Relaxed surfaces of PbHfO3 (R3c)

Miller indices refer to the conventional cell with roughly a = 5.8 Å, c = 14.3 Å. A slab's termination, or an adsorbate's site, needn't be the most stable one. Unless it was free, the lattice is the bulk crystal's, which may come from another functional.

A (01-12) slab (6 Hf, 18 O and 6 Pb atoms), relaxed in r2SCAN with the first 10 atoms held:
30
Lattice="5.8419 0 0 0 5.8843 0 0 0 25.4214" pbc="T T F"
O 5.642 0.008 11.646
O 3.121 2.95 11.646
Pb 2.921 0.488 11.89
Pb 0 3.43 11.89
O 1.425 1.664 13.485
O 1.496 4.606 13.485
Hf 0 0.241 13.776
O 4.217 1.465 13.769
Hf 2.921 3.183 13.776
O 4.546 4.407 13.769
O 2.398 2.85 7.65
O 0.523 5.793 7.65
Pb 2.732 0.541 7.66
Pb 0.189 3.483 7.66
O 4.619 1.85 9.397
O 4.144 4.792 9.397
Hf 5.816 0.231 9.574
Hf 2.947 3.173 9.574
O 1.819 1.215 9.816
O 1.101 4.157 9.816
O 0.181 0.067 15.848
O 2.74 3.009 15.848
Pb 3.037 0.424 15.943
Pb 5.725 3.366 15.943
O 4.366 1.61 17.699
O 4.397 4.552 17.699
Hf 0.067 0.211 17.781
Hf 2.854 3.153 17.781
O 1.506 1.599 18.01
O 1.415 4.541 18.01

A (11-20) slab (8 Hf, 24 O and 8 Pb atoms), relaxed in r2SCAN with the first 16 atoms held:
40
Lattice="5.8843 0 0 0.0846 8.2913 0 0 0 26.755" pbc="T T F"
O 2.908 2.125 11.717
Hf 3.099 0.11 11.917
Pb 0.446 2.37 11.917
Hf 3.141 4.255 11.917
Pb 0.488 6.516 11.917
O 2.95 6.271 12.117
O 1.381 0.103 13.213
O 4.564 3.964 13.342
O 1.622 3.964 13.413
O 4.323 0.103 13.542
O 5.893 6.271 14.638
Hf 0.157 0.11 14.838
Pb 3.388 2.37 14.838
Hf 0.199 4.255 14.838
Pb 3.43 6.516 14.838
O 5.85 2.125 15.038
Pb 0.525 6.303 6.527
Pb 4.629 2.173 6.997
O 5.624 0.121 7.115
O 5.663 4.198 7.109
O 0.418 6.3 8.709
O 5.751 2.165 8.945
Hf 0.06 0.076 9.208
Hf 5.924 4.292 9.204
O 4.397 4.428 10.324
O 1.629 8.262 10.444
O 4.634 8.123 10.502
O 1.416 4.208 10.604
O 4.358 4.208 16.151
O 1.692 8.123 16.253
O 4.571 8.262 16.311
O 1.455 4.428 16.431
Hf 3.002 0.076 17.547
Hf 2.982 4.292 17.551
O 2.809 2.165 17.81
O 3.36 6.3 18.046
O 2.682 0.121 19.64
O 2.72 4.198 19.646
Pb 1.687 2.173 19.758
Pb 3.467 6.303 20.228

A (01-12) slab (6 Hf, 18 O and 6 Pb atoms), relaxed in r2SCAN with the first 10 atoms held:
30
Lattice="5.8419 0 0 0 5.8843 0 0 0 25.8425" pbc="T T F"
O 1.425 1.664 11.646
O 1.496 4.606 11.646
Hf 0 0.241 11.937
O 4.217 1.465 11.93
Hf 2.921 3.183 11.937
O 4.546 4.407 11.93
O 0.2 0.051 13.952
O 2.721 2.993 13.952
Pb 2.921 0.53 14.197
Pb 0 3.473 14.197
O 4.326 1.619 7.687
O 4.437 4.561 7.687
Hf 5.776 0.233 7.928
Hf 2.986 3.175 7.928
O 1.453 1.668 7.989
O 1.468 4.61 7.989
Pb 2.821 0.39 9.692
Pb 0.1 3.332 9.692
O 5.639 0.117 9.852
O 3.124 3.059 9.852
O 4.397 1.703 15.838
O 4.366 4.645 15.838
Hf 0.011 0.333 16.023
Hf 2.91 3.275 16.023
O 1.659 1.515 16.311
O 1.262 4.457 16.311
O 5.306 0.101 18.034
O 3.457 3.043 18.034
Pb 3.114 0.841 18.193
Pb 5.648 3.784 18.193

A (02-21) slab (10 Hf, 30 O and 10 Pb atoms), relaxed in r2SCAN with the first 17 atoms held:
50
Lattice="5.8419 0 0 -2.9209 9.7898 0 0 0 27.4167" pbc="T T F"
Hf 0 1.982 11.762
O 4.346 0.482 12.142
O 3.121 5.328 12.423
Pb 0 5.867 12.441
O 1.296 0.423 12.484
Hf 0 9.107 13.008
O 1.496 7.607 13.388
O -0.2 2.663 13.669
Pb 2.921 3.201 13.687
O -1.296 7.547 13.729
Hf 2.921 6.441 14.254
O 1.425 4.942 14.634
Pb 0 0.536 14.933
O 0.2 9.787 14.915
O 4.217 4.882 14.975
Hf 0 3.776 15.5
O 1.496 2.276 15.88
O 0.145 1.542 7.246
Pb 0.328 3.549 8.003
O -1.252 8.506 8.293
Hf -2.792 9.675 8.281
O 1.522 8.526 8.726
O 2.38 3.494 8.815
Hf -0.019 7.332 9.401
O -1.465 5.907 9.701
Pb 2.912 1.558 9.943
O 0.306 0.792 10.011
O 1.36 5.957 10.122
Hf 2.938 4.739 10.395
O 4.471 3.139 10.81
O -0.254 8.053 11.207
Pb 2.895 8.444 11.289
O 1.71 3.038 11.411
Pb -0.116 7.705 16.105
O 2.771 7.041 16.237
O 4.551 2.254 16.358
Hf 2.883 1.102 16.743
O -1.566 9.386 17.014
O 0.346 4.671 17.327
Pb 2.872 5.045 17.296
O 1.165 9.221 17.527
Hf 2.87 8.288 18.129
O -1.311 6.987 18.533
O 2.901 1.655 18.71
Pb -0.518 2.207 18.911
O 1.806 6.629 18.936
Hf 0.062 5.683 18.992
O -2.542 9.513 19.622
Pb -0.343 9.522 19.79
O -0.485 4.174 20.035

A (01-15) slab (10 Hf, 30 O and 10 Pb atoms), relaxed in r2SCAN with the first 17 atoms held:
50
Lattice="5.8419 0 0 2.9209 9.7133 0 0 0 27.5265" pbc="T T F"
Pb 2.921 8.303 11.663
Hf 2.921 4.615 12.007
O 7.338 6.026 12.351
O 6.042 0.921 12.492
O 4.546 5.724 12.523
Pb 2.921 1.251 12.918
Hf 5.842 7.276 13.262
O 7.267 8.686 13.606
O 2.721 3.582 13.748
O 4.217 8.385 13.779
Pb 5.842 3.912 14.174
Hf 5.842 0.223 14.518
O 4.417 1.634 14.862
O 1.625 1.333 15.034
O 6.042 6.243 15.004
Pb 2.921 6.572 15.43
Hf 2.921 2.884 15.774
O 3.167 5.166 7.228
Pb 5.868 0.629 7.987
Hf 2.944 6.621 8.44
O 4.294 8.051 8.455
Pb 3.242 3.359 8.557
O 7.077 7.587 8.63
O 5.469 2.772 8.81
Hf 5.812 8.91 9.55
O 1.512 0.786 9.674
O 4.539 0.397 9.863
O 3.103 5.429 10.017
Pb 5.899 5.38 10.485
Hf 5.825 2.028 10.739
O 1.304 3.477 11.196
O 4.251 3.126 11.348
O 5.6 8.057 11.264
O 4.363 4.292 16.065
O 2.988 8.922 16.267
Pb 5.48 8.957 16.415
O 1.317 3.92 16.561
Hf 5.812 5.568 17.094
O 4.362 6.928 17.259
O 3.205 1.656 17.365
O 7.314 6.894 17.418
Pb 6.372 2.617 18.446
Hf 2.9 8.025 18.451
O 4.597 9.332 18.672
O 5.472 4.63 18.862
Hf 3.084 0.886 19.133
O 7.63 9.527 19.273
O 3.115 6.69 19.828
O 2.449 2.632 19.876
Pb 3.827 4.78 20.441
